Relaxed structures: P-43m Cu3TaS4(100) on P4/nmm LiOH(001)

2 cells of Cu3TaS4(100) on 5 of LiOH(001), with [011] along [120]; the film is strained by +1.7% and +1.7% in the plane and −0.4% along its normal. The learned potential PET-MAD placed the film on the substrate, for up to three pairs of terminations. DFT then relaxed up to 6 Å on each side of the interface, with the rest of the substrate held and the rest of the film rigid, and the same atoms of each slab alone.

The interface (24 Cu, 50 H, 50 Li, 50 O, 32 S and 8 Ta atoms), relaxed in r2SCAN+rVV10:
214
Lattice="3.5046 7.0091 0 -7.0091 3.5046 0 0 0 56" pbc="T T F"
H -0.001 1.744 7.122
H -3.505 5.248 7.122
H -0.001 5.248 7.122
H -3.505 8.753 7.122
H 0 8.753 7.122
O 0.003 1.748 8.078
O -3.501 5.253 8.078
O 0.003 5.253 8.078
O -3.501 8.757 8.078
O 0.003 8.757 8.078
Li -1.751 1.75 8.918
Li -3.503 3.501 8.919
Li 0.002 3.501 8.919
Li -5.255 5.254 8.918
Li -1.751 5.254 8.918
Li 1.754 5.254 8.918
Li -3.503 7.006 8.919
Li 0.002 7.006 8.919
Li -1.751 8.759 8.918
Li -3.503 10.51 8.919
O -5.253 3.502 9.762
O -1.749 3.502 9.762
O -5.253 7.006 9.762
O -1.749 7.006 9.762
O 1.756 7.006 9.762
H -5.268 3.493 10.721
H -1.763 3.493 10.721
H 1.741 3.493 10.721
H -1.763 6.997 10.721
H 1.742 6.997 10.721
H -0.009 1.746 11.198
H -3.513 5.251 11.198
H -0.009 5.251 11.198
H -3.513 8.755 11.198
H -0.009 8.755 11.198
O -3.505 1.752 12.158
O 0 1.752 12.158
O -3.505 5.257 12.158
O 0 5.257 12.158
O -3.505 8.761 12.158
Li 0 0 13
Li -1.752 1.752 13
Li -3.505 3.505 13
Li 0 3.505 13
Li -5.257 5.257 13
Li -1.752 5.257 13
Li 1.752 5.257 13
Li -3.505 7.009 13
Li 0 7.009 13
Li -1.752 8.761 13
O -5.257 3.505 13.842
O -1.752 3.505 13.842
O 1.752 3.505 13.842
O -1.752 7.009 13.842
O 1.752 7.009 13.842
H -5.257 3.505 14.806
H -1.752 3.505 14.806
H 1.752 3.505 14.806
H -1.752 7.009 14.806
H 1.752 7.009 14.806
H -3.505 1.752 15.28
H 0 1.752 15.28
H -3.505 5.257 15.28
H 0 5.257 15.28
H -3.505 8.761 15.28
O -3.505 1.752 16.244
O 0 1.752 16.244
O -3.505 5.257 16.244
O 0 5.257 16.244
O -3.505 8.761 16.244
Li 0 0 17.087
Li -1.752 1.752 17.087
Li -3.505 3.505 17.087
Li 0 3.505 17.087
Li -5.257 5.257 17.087
Li -1.752 5.257 17.087
Li 1.752 5.257 17.087
Li -3.505 7.009 17.087
Li 0 7.009 17.087
Li -1.752 8.761 17.087
O -5.257 3.505 17.929
O -1.752 3.505 17.929
O 1.752 3.505 17.929
O -1.752 7.009 17.929
O 1.752 7.009 17.929
H -5.257 3.505 18.893
H -1.752 3.505 18.893
H 1.752 3.505 18.893
H -1.752 7.009 18.893
H 1.752 7.009 18.893
H -3.505 1.752 19.367
H 0 1.752 19.367
H -3.505 5.257 19.367
H 0 5.257 19.367
H -3.505 8.761 19.367
O -3.505 1.752 20.331
O 0 1.752 20.331
O -3.505 5.257 20.331
O 0 5.257 20.331
O -3.505 8.761 20.331
Li 0 0 21.173
Li -1.752 1.752 21.173
Li -3.505 3.505 21.173
Li 0 3.505 21.173
Li -5.257 5.257 21.173
Li -1.752 5.257 21.173
Li 1.752 5.257 21.173
Li -3.505 7.009 21.173
Li 0 7.009 21.173
Li -1.752 8.761 21.173
O -5.257 3.505 22.015
O -1.752 3.505 22.015
O 1.752 3.505 22.015
O -1.752 7.009 22.015
O 1.752 7.009 22.015
H -5.255 3.497 22.975
H -1.75 3.52 22.975
H 1.742 3.502 22.976
H -1.765 6.992 22.975
H 1.747 7.018 22.975
H 0.05 1.809 23.45
H 0.236 5.239 23.431
H -3.704 5.308 23.406
H 0.023 8.706 23.424
H -3.565 8.683 23.462
O 0.029 1.74 24.407
O -3.583 5.256 24.357
O 0.114 5.258 24.383
O 0.022 8.735 24.384
O -3.513 8.757 24.418
Li -6.993 3.499 25.081
Li -3.486 3.501 25.095
Li -1.74 5.255 25.081
Li 0.016 6.989 25.165
Li -1.75 8.701 25.247
Li -1.72 1.787 25.262
Li 0.027 3.524 25.284
Li -5.272 5.264 25.332
Li -3.512 6.977 25.292
Li 1.798 5.234 25.371
O -1.769 3.548 25.922
O -1.725 6.956 25.945
O -5.25 6.992 26.123
O -5.328 3.435 26.157
O 1.889 7.057 26.206
H -4.771 3.455 26.947
H -1.831 3.629 26.881
H -1.666 6.864 26.903
H 1.352 7.076 27.011
H -5.25 6.98 27.084
Cu -3.448 10.452 27.614
S -6.122 5.153 28.939
S -4.188 8.701 28.923
S -2.591 3.405 29.005
S -0.704 6.915 28.987
Ta -1.647 5.165 30.147
Ta -3.399 10.424 30.247
Cu -0.871 2.508 30.289
Cu -4.298 4.335 30.272
Cu 1.004 5.999 30.266
Cu -2.423 7.826 30.267
S 0.011 4.298 31.518
S -3.303 6.043 31.512
S -5.197 2.608 31.578
S 1.904 7.718 31.584
Cu -1.647 5.172 32.897
Cu -3.395 10.422 32.945
S -2.481 3.468 34.319
S -6.069 5.115 34.32
S -0.812 6.868 34.32
S -4.233 8.725 34.319
Cu -4.272 4.287 35.624
Ta -1.645 5.167 35.638
Cu 0.985 6.04 35.624
Ta -3.397 10.423 35.638
Cu -0.775 2.535 35.657
Cu -2.527 7.792 35.657
S 0.05 4.329 36.96
S -3.346 5.998 36.958
S 1.911 7.75 36.958
S -1.702 9.586 36.96
Cu -1.649 5.166 38.35
Cu -3.401 10.423 38.35
S -2.481 3.468 39.743
S -6.069 5.115 39.744
S -0.812 6.868 39.744
S -4.233 8.725 39.743
Cu -4.272 4.287 41.048
Cu 0.985 6.04 41.048
Cu -0.775 2.535 41.081
Ta -1.645 5.167 41.061
Cu -2.527 7.792 41.081
Ta -3.397 10.423 41.061
S 0.05 4.329 42.384
S -3.346 5.998 42.382
S 1.911 7.75 42.382
S -1.702 9.586 42.384
Cu -1.654 5.156 43.731
Cu -3.405 10.415 43.811
S -2.494 3.465 45.103
S -0.809 6.853 45.101
S -6.073 5.073 45.22
S -4.235 8.747 45.219
Cu -0.85 2.504 46.448
Cu -4.25 4.204 46.442
Ta -1.646 5.157 46.407
Cu 0.954 6.113 46.433
Cu -2.453 7.805 46.452
Ta -3.399 10.414 46.599
S 0.054 4.304 47.767
S -3.353 6.003 47.764
S 1.843 7.789 47.754
S -1.634 9.527 47.757
Cu -1.658 5.135 48.929

The strained slab of P-43m Cu3TaS4(100) alone (24 Cu, 32 S and 8 Ta atoms), relaxed in r2SCAN+rVV10:
64
Lattice="3.5046 7.0091 0 -7.0091 3.5046 0 0 0 34.56" pbc="T T F"
Cu -3.397 10.425 6.689
S -2.519 3.41 7.865
S -6.048 5.115 7.853
S -0.761 6.926 7.866
S -4.243 8.724 7.854
Ta -1.64 5.168 9.044
Cu -0.834 2.519 9.187
Cu -4.243 4.224 9.185
Cu 0.964 6.11 9.185
Cu -2.447 7.816 9.187
Ta -3.393 10.424 9.223
S 0.036 4.33 10.422
S -3.316 6.005 10.422
S 1.918 7.768 10.524
S -1.693 9.576 10.523
Cu -1.64 5.168 11.818
Cu -3.392 10.425 11.888
S -2.474 3.467 13.25
S -6.063 5.115 13.251
S -0.806 6.867 13.251
S -4.227 8.724 13.25
Cu -0.769 2.534 14.588
Cu -4.266 4.287 14.555
Ta -1.639 5.166 14.568
Cu 0.991 6.039 14.555
Cu -2.521 7.791 14.588
Ta -3.391 10.423 14.568
S 0.057 4.329 15.891
S -3.34 5.997 15.889
S 1.917 7.75 15.889
S -1.696 9.586 15.891
Cu -1.642 5.166 17.281
Cu -3.395 10.423 17.281
S -2.474 3.467 18.674
S -6.063 5.115 18.675
S -0.806 6.867 18.675
S -4.227 8.724 18.674
Cu -0.769 2.534 20.012
Cu -4.266 4.287 19.979
Ta -1.639 5.166 19.992
Cu 0.991 6.039 19.979
Cu -2.521 7.791 20.012
Ta -3.391 10.423 19.992
S 0.057 4.329 21.315
S -3.34 5.997 21.313
S 1.917 7.75 21.313
S -1.696 9.586 21.315
Cu -1.648 5.156 22.662
Cu -3.399 10.415 22.742
S -2.487 3.465 24.034
S -0.803 6.852 24.032
S -4.229 8.747 24.15
S -6.067 5.073 24.15
Ta -1.64 5.157 25.338
Cu -0.844 2.503 25.379
Cu -4.244 4.204 25.372
Cu 0.96 6.112 25.363
Cu -2.447 7.804 25.382
Ta -3.393 10.413 25.53
S 0.061 4.304 26.697
S -3.347 6.003 26.695
S 1.85 7.788 26.685
S -1.628 9.527 26.688
Cu -1.652 5.135 27.86
